Relaxed structures: R-3m RbDyS2(0001) on F-43m InP(111)A

4 cells of RbDyS2(0001) on 4 of InP(111)A, with [11-20] along [10-1]; the film is strained by +3.0% and +3.0% in the plane and −2.0% along its normal. The learned potential PET-MAD placed the film on the substrate, for up to three pairs of terminations. DFT then relaxed up to 6 Å on each side of the interface, with the rest of the substrate held and the rest of the film rigid, and the same atoms of each slab alone.

The interface (12 Dy, 28 In, 28 P, 12 Rb and 24 S atoms), relaxed in r2SCAN+rVV10:
104
Lattice="8.3241 0 0 4.162 7.2089 0 0 0 60.48" pbc="T T F"
In 2.091 1.187 7.087
P 10.403 6.005 8.165
P 4.055 2.339 8.382
P 8.444 2.329 8.374
P 6.247 6.134 8.386
In 6.249 3.601 8.898
In 10.407 3.769 9.308
In 8.472 7.127 9.313
In 12.339 7.119 9.309
P 6.243 3.603 11.593
P 2.084 3.61 11.838
P 4.159 7.205 11.837
P 8.328 7.207 11.839
In 2.081 1.202 12.606
In 6.243 1.202 12.606
In 4.162 4.806 12.606
In 8.324 4.806 12.606
P 2.081 1.202 15.155
P 6.243 1.202 15.155
P 4.162 4.806 15.155
P 8.324 4.806 15.155
In 4.162 2.403 16.005
In 8.324 2.403 16.005
In 6.243 6.007 16.005
In 10.405 6.007 16.005
P 4.162 2.403 18.553
P 8.324 2.403 18.553
P 6.243 6.007 18.553
P 10.405 6.007 18.553
In 0 0 19.403
In 4.162 0 19.403
In 2.081 3.604 19.403
In 6.243 3.604 19.403
P 0 0 21.951
P 4.162 0 21.951
P 2.081 3.604 21.951
P 6.243 3.604 21.951
In 2.081 1.202 22.801
In 6.243 1.202 22.801
In 4.162 4.806 22.801
In 8.324 4.806 22.801
P 4.167 4.799 25.346
P 2.074 1.218 25.363
P 6.257 1.219 25.363
P 8.332 4.806 25.372
In 4.163 2.404 26.21
In 6.227 6.017 26.206
In 10.432 6.02 26.214
In 8.326 2.401 26.296
P 4.156 2.4 28.832
P 5.966 6.194 28.777
P 10.71 6.211 28.784
P 8.315 2.231 28.891
In 8.333 6.981 28.871
In 6.352 3.766 29.087
In 10.286 3.774 29.092
Rb 1.95 0.923 31.609
Rb 6.334 0.934 31.617
S 2.045 3.381 33.568
S 6.235 3.384 33.572
S 8.303 6.984 33.57
S 4.141 6.975 33.671
Dy 4.141 2.206 34.994
Dy 8.303 2.206 35.036
Dy 6.229 5.753 34.992
Dy 10.378 5.752 34.991
S 2.074 0.98 36.431
S 6.209 0.979 36.43
S 4.142 4.579 36.435
S 8.305 4.592 36.45
Rb 2.06 3.384 38.735
Rb 6.222 3.384 38.735
Rb 4.141 6.988 38.735
Rb 8.303 6.988 38.735
S 4.14 2.181 41.038
S 8.302 2.181 41.038
S 6.221 5.785 41.038
S 10.383 5.785 41.038
Dy 2.06 0.981 42.462
Dy 6.222 0.981 42.462
Dy 4.141 4.586 42.462
Dy 8.303 4.586 42.462
S 2.06 3.384 43.886
S 6.222 3.384 43.886
S 4.141 6.988 43.886
S 8.303 6.988 43.886
Rb 4.141 2.182 46.188
Rb 8.303 2.182 46.188
Rb 6.222 5.787 46.188
Rb 10.384 5.787 46.188
S 2.057 1.001 48.473
S 6.219 1.001 48.473
S 4.139 4.564 48.476
S 8.301 4.564 48.476
Dy 2.056 3.405 49.941
Dy 6.218 3.405 49.941
Dy 4.136 6.962 49.884
Dy 8.298 6.962 49.884
S 6.222 5.801 51.315
S 10.384 5.801 51.315
S 4.139 2.164 51.354
S 8.301 2.164 51.354
Rb 2.058 0.945 53.36
Rb 6.22 0.945 53.36

The strained slab of R-3m RbDyS2(0001) alone (12 Dy, 12 Rb and 24 S atoms), relaxed in r2SCAN+rVV10:
48
Lattice="8.3241 0 0 4.162 7.2089 0 0 0 35.84" pbc="T T F"
Rb 2.058 1.029 7.067
Rb 6.22 1.029 7.067
S 4.138 7.022 9.022
S 8.3 7.022 9.022
S 2.056 3.389 9.06
S 6.218 3.389 9.06
Dy 6.22 5.774 10.435
Dy 10.382 5.775 10.435
Dy 4.138 2.227 10.492
Dy 8.301 2.227 10.492
S 2.058 0.981 11.89
S 6.22 0.981 11.889
S 4.14 4.626 11.884
S 8.302 4.626 11.884
Rb 2.058 3.405 14.193
Rb 6.22 3.405 14.193
Rb 4.139 7.009 14.193
Rb 8.301 7.009 14.193
S 4.138 2.202 16.497
S 8.3 2.202 16.497
S 6.219 5.806 16.497
S 10.382 5.806 16.497
Dy 2.058 1.002 17.92
Dy 6.22 1.002 17.92
Dy 4.139 4.607 17.92
Dy 8.301 4.607 17.92
S 2.058 3.404 19.344
S 6.221 3.404 19.344
S 4.14 7.009 19.344
S 8.302 7.009 19.344
Rb 4.139 2.203 21.646
Rb 8.301 2.203 21.646
Rb 6.22 5.808 21.646
Rb 10.382 5.808 21.646
S 2.056 1.022 23.931
S 6.218 1.022 23.931
S 4.137 4.585 23.934
S 8.299 4.585 23.934
Dy 4.134 6.982 25.342
Dy 8.296 6.982 25.342
Dy 2.054 3.426 25.399
Dy 6.216 3.426 25.399
S 4.138 2.185 26.812
S 8.3 2.185 26.812
S 6.22 5.822 26.773
S 10.382 5.822 26.773
Rb 2.057 0.966 28.818
Rb 6.219 0.966 28.818

The interface (12 Dy, 28 In, 28 P, 12 Rb and 24 S atoms), relaxed in r2SCAN+rVV10:
104
Lattice="8.3241 0 0 4.162 7.2089 0 0 0 61.44" pbc="T T F"
P 4.209 2.432 6.715
P 8.28 2.431 6.712
P 6.242 5.951 6.711
In 0.385 0.223 7.812
In 3.786 0.215 7.805
In 2.081 3.165 7.811
In 6.245 3.604 7.787
P 6.245 3.603 10.349
P 10.407 3.626 10.322
P 8.344 7.197 10.321
P 12.468 7.197 10.322
In 2.082 1.201 11.188
In 6.243 1.217 11.172
In 4.178 4.798 11.172
In 8.311 4.798 11.172
P 2.081 1.202 13.728
P 6.243 1.202 13.728
P 4.162 4.806 13.728
P 8.324 4.806 13.728
In 4.162 2.403 14.578
In 8.324 2.403 14.578
In 6.243 6.007 14.578
In 10.405 6.007 14.578
P 4.162 2.403 17.126
P 8.324 2.403 17.126
P 6.243 6.007 17.126
P 10.405 6.007 17.126
In 0 0 17.976
In 4.162 0 17.976
In 2.081 3.604 17.976
In 6.243 3.604 17.976
P 0 0 20.525
P 4.162 0 20.525
P 2.081 3.604 20.525
P 6.243 3.604 20.525
In 2.081 1.202 21.374
In 6.243 1.202 21.374
In 4.162 4.806 21.374
In 8.324 4.806 21.374
P 2.081 1.202 23.923
P 6.243 1.202 23.923
P 4.162 4.806 23.923
P 8.324 4.806 23.923
In 4.157 2.405 24.696
In 8.328 2.405 24.686
In 10.405 6.003 24.693
In 6.243 6.008 25.011
P 4.182 2.407 27.234
P 8.28 2.389 27.219
P 10.409 6.036 27.231
In 10.386 3.602 27.486
P 6.248 6.017 27.838
In 4.371 0.127 28.402
In 8.122 0.119 28.413
In 6.239 3.386 28.426
P 6.24 1.215 29.995
Rb 4.201 1.418 32.9
Rb 8.278 1.415 32.9
S 2.078 0.222 34.968
S 6.239 0.22 34.996
S 4.161 3.785 35.014
S 8.317 3.785 35.014
Dy 2.078 2.624 36.41
Dy 6.24 2.626 36.422
Dy 4.161 6.185 36.362
Dy 8.319 6.185 36.362
S 4.157 1.39 37.832
S 8.326 1.39 37.832
S 6.242 5.03 37.827
S 10.403 5.026 37.823
Rb 2.079 0.207 40.121
Rb 6.241 0.207 40.121
Rb 4.16 3.811 40.121
Rb 8.322 3.811 40.121
S 2.079 2.608 42.425
S 6.241 2.608 42.425
S 4.16 6.213 42.425
S 8.322 6.213 42.425
Dy 4.16 1.409 43.849
Dy 8.322 1.409 43.849
Dy 6.242 5.013 43.849
Dy 10.403 5.013 43.849
S 2.08 0.206 45.273
S 6.242 0.206 45.273
S 4.161 3.811 45.273
S 8.323 3.811 45.273
Rb 2.079 2.61 47.575
Rb 6.241 2.61 47.575
Rb 4.16 6.214 47.575
Rb 8.322 6.214 47.575
S 4.158 1.428 49.86
S 8.32 1.428 49.86
S 6.239 4.992 49.863
S 10.401 4.992 49.863
Dy 2.075 0.18 51.271
Dy 6.237 0.18 51.271
Dy 4.156 3.832 51.328
Dy 8.318 3.832 51.328
S 2.078 2.591 52.74
S 6.24 2.591 52.74
S 4.16 6.229 52.702
S 8.322 6.229 52.702
Rb 4.159 1.373 54.746
Rb 8.321 1.373 54.746
